Relaxed crystal structures

CaCO3 (Pmmn), relaxed in r2SCAN:
{"group": "Pmmn", "origin": 2, "cell": {"a": 4.97, "b": 4.928, "c": 4.298}, "sites": [["Ca", "2b", 0.25, 0.75, 0.3903], ["C", "2a", 0.25, 0.25, 1.0098], ["O", "2a", 0.25, 0.25, 0.3116], ["O", "4e", 0.25, 0.4776, 0.8677]]}

CaCO3 (C2221), relaxed in r2SCAN:
{"group": "C222_1", "cell": {"a": 8.706, "b": 6.193, "c": 3.732}, "sites": [["Ca", "4a", 0.6936, 0, 0], ["C", "4b", 0, 0.1408, 0.25], ["O", "4a", 0.0845, 0, 0], ["O", "8c", 0.1085, 0.2572, 0.4164]]}

CaCO3 (P63/mmc), relaxed in r2SCAN:
{"group": "P6_3/mmc", "cell": {"a": 5.157, "c": 6.448}, "sites": [["Ca", "2a", 0, 0, 0], ["C", "2c", "1/3", "2/3", 0.25], ["O", "6h", 0.1896, 0.3792, 0.25]]}

CaCO3 (C2/m), relaxed in r2SCAN:
{"group": "C2/m", "cell": {"a": 5.909, "b": 4.998, "c": 8.535, "beta": 105.58}, "sites": [["Ca", "4i", 0.7763, 0, 0.1746], ["C", "4i", 0.5217, 0, 0.4144], ["O", "8j", 0.541, 0.2199, 0.3488], ["O", "4g", 0, 0.1513, 0]]}
